Relaxed structures: CdAt2

In CdAt2, a fraction x of the Cd atoms was replaced by Sn. Every composition used one cell of 12 atoms with 4 of these sites, and the atoms and the lattice relaxed.

CdAt2 (C2/m), relaxed in r2SCAN+rVV10 (our DFT code):
{"group": "C2/m", "cell": {"a": 7.536, "b": 4.353, "c": 14.364, "beta": 100.05}, "sites": [["At", "4i", 0.1257, 0.5, 0.8769], ["At", "4i", 0.208, 0, 0.624], ["Cd", "4i", 0.0831, 0, 0.2496]]}

CdAt2 (C2/m), relaxed in rVV10 (our DFT code):
{"group": "C2/m", "cell": {"a": 7.651, "b": 4.424, "c": 14.234, "beta": 100.33}, "sites": [["At", "4i", 0.127, 0.5, 0.8811], ["At", "4i", 0.2071, 0, 0.6208], ["Cd", "4i", 0.083, 0, 0.249]]}

CdAt2 (C2/m), relaxed in LDA (CP2K):
{"group": "C2/m", "cell": {"a": 7.47, "b": 4.316, "c": 14.041, "beta": 100.18}, "sites": [["At", "4i", 0.1265, 0.5, 0.8793], ["At", "4i", 0.2079, 0, 0.6232], ["Cd", "4i", 0.0828, 0, 0.2487]]}

Cd3SnAt8 (Pm), relaxed in rVV10 (our DFT code):
{"group": "Pm", "cell": {"a": 7.741, "b": 4.455, "c": 14.322, "beta": 100.34}, "sites": [["At", "1a", 0.2197, 0, 0.617], ["At", "1a", 0.3757, 0, 0.123], ["At", "1a", 0.6156, 0, 0.8842], ["At", "1a", 0.7946, 0, 0.378], ["At", "1b", 0.142, 0.5, 0.8905], ["At", "1b", 0.2896, 0.5, 0.3772], ["At", "1b", 0.6914, 0.5, 0.6107], ["At", "1b", 0.8718, 0.5, 0.1196], ["Cd", "1a", 0.0818, 0, 0.2479], ["Cd", "1b", 0.4168, 0.5, 0.7509], ["Cd", "1b", 0.584, 0.5, 0.2508], ["Sn", "1a", 0.9171, 0, 0.7502]]}

CdSnAt4 (P21/m), relaxed in rVV10 (our DFT code) (doubtful: two programs disagree under rVV10):
{"group": "P2_1/m", "cell": {"a": 7.858, "b": 4.506, "c": 14.352, "beta": 100.38}, "sites": [["At", "2e", 0.0282, 0.25, 0.3804], ["At", "2e", 0.1095, 0.75, 0.1148], ["At", "2e", 0.367, 0.75, 0.8837], ["At", "2e", 0.4373, 0.25, 0.6119], ["Cd", "2e", 0.1688, 0.25, 0.7518], ["Sn", "2e", 0.3347, 0.25, 0.2517]]}

CdSnAt4 (P21/m), relaxed in LDA (CP2K):
{"group": "P2_1/m", "cell": {"a": 7.645, "b": 4.391, "c": 14.131, "beta": 100.27}, "sites": [["At", "2e", 0.028, 0.25, 0.3793], ["At", "2e", 0.1095, 0.75, 0.1158], ["At", "2e", 0.3658, 0.75, 0.8814], ["At", "2e", 0.4391, 0.25, 0.6138], ["Cd", "2e", 0.1683, 0.25, 0.7512], ["Sn", "2e", 0.3341, 0.25, 0.2513]]}

CdSn3At8 (Pm), relaxed in rVV10 (our DFT code):
{"group": "Pm", "cell": {"a": 7.907, "b": 4.55, "c": 14.477, "beta": 100.39}, "sites": [["At", "1a", 0.2002, 0, 0.6083], ["At", "1a", 0.3865, 0, 0.12], ["At", "1a", 0.6278, 0, 0.8892], ["At", "1a", 0.779, 0, 0.3789], ["At", "1b", 0.1333, 0.5, 0.8941], ["At", "1b", 0.3088, 0.5, 0.3835], ["At", "1b", 0.7064, 0.5, 0.6118], ["At", "1b", 0.8576, 0.5, 0.1143], ["Cd", "1b", 0.5834, 0.5, 0.2493], ["Sn", "1a", 0.0828, 0, 0.2489], ["Sn", "1a", 0.9194, 0, 0.7531], ["Sn", "1b", 0.4148, 0.5, 0.7486]]}

SnAt2 (C2/m), relaxed in r2SCAN+rVV10 (our DFT code):
{"group": "C2/m", "cell": {"a": 7.85, "b": 4.536, "c": 14.708, "beta": 100.25}, "sites": [["At", "4i", 0.1287, 0.5, 0.8856], ["At", "4i", 0.2058, 0, 0.6165], ["Sn", "4i", 0.0828, 0, 0.249]]}

SnAt2 (C2/m), relaxed in rVV10 (our DFT code):
{"group": "C2/m", "cell": {"a": 7.969, "b": 4.603, "c": 14.587, "beta": 100.47}, "sites": [["At", "4i", 0.13, 0.5, 0.8896], ["At", "4i", 0.2048, 0, 0.6133], ["Sn", "4i", 0.0826, 0, 0.2485]]}

SnAt2 (C2/m), relaxed in LDA (CP2K):
{"group": "C2/m", "cell": {"a": 7.762, "b": 4.484, "c": 14.317, "beta": 100.39}, "sites": [["At", "4i", 0.1297, 0.5, 0.8886], ["At", "4i", 0.2055, 0, 0.6151], ["Sn", "4i", 0.0824, 0, 0.2481]]}
